Relaxed surfaces of ZrTe (P-6m2)

Miller indices refer to the conventional cell with roughly a = 3.8 Å, c = 3.9 Å. A slab's termination, or an adsorbate's site, needn't be the most stable one. Unless it was free, the lattice is the bulk crystal's, which may come from another functional.

A (11-20) slab with H added as an adsorbate (1 H, 8 Te and 8 Zr atoms), relaxed in RPBE with the first 8 atoms held:
17
Lattice="3.9108 6.6232 0 -3.9108 6.6232 0 0 0 20.7359" pbc="T T F"
Te -1.955 4.364 5.888
Te 1.955 4.364 5.888
Zr 0 6.311 6.833
Zr 0 12.934 6.833
Zr 0 3.491 8.135
Zr 0 10.114 8.135
Te -1.955 7.917 8.166
Te 1.955 7.917 8.166
Te -1.955 4.652 9.907
Zr -0.003 0.209 10.12
Zr 0.003 6.832 10.12
Te 1.955 4.525 10.175
Zr -0.27 3.183 11.645
Zr 0.27 9.806 11.645
Te 1.955 7.513 12.259
Te -1.955 7.855 12.252
H -1.955 3.849 12.66

A (11-20) slab with H added as an adsorbate (1 H, 8 Te and 8 Zr atoms), relaxed in RPBE with the first 8 atoms held:
17
Lattice="3.9108 6.6232 0 -3.9108 6.6232 0 0 0 20.7359" pbc="T T F"
Te -1.955 4.364 5.888
Te 1.955 4.364 5.888
Zr 0 6.311 6.833
Zr 0 12.934 6.833
Zr 0 3.491 8.135
Zr 0 10.114 8.135
Te -1.955 7.917 8.166
Te 1.955 7.917 8.166
H 0 2.264 9.851
Te -1.953 4.654 10.078
Te 1.953 4.654 10.078
Zr 0 6.855 10.128
Zr 0 0.218 10.165
Zr 0 9.688 11.415
Zr 0 3.134 11.532
Te -1.962 7.735 12.377
Te 1.962 7.735 12.377

A (11-20) slab (8 Te and 8 Zr atoms), relaxed in RPBE with the first 8 atoms held:
16
Lattice="3.9108 6.6232 0 -3.9108 6.6232 0 0 0 20.7359" pbc="T T F"
Te -1.955 4.364 5.888
Te 1.955 4.364 5.888
Zr 0 6.311 6.833
Zr 0 12.934 6.833
Zr 0 3.491 8.135
Zr 0 10.114 8.135
Te -1.955 7.917 8.166
Te 1.955 7.917 8.166
Zr -0.001 0.182 10.108
Te -1.955 4.605 10.072
Te 1.955 4.603 10.073
Zr 0.001 6.805 10.108
Zr -0.001 2.989 11.4
Zr 0.001 9.612 11.4
Te -1.955 7.673 12.352
Te 1.955 7.669 12.355
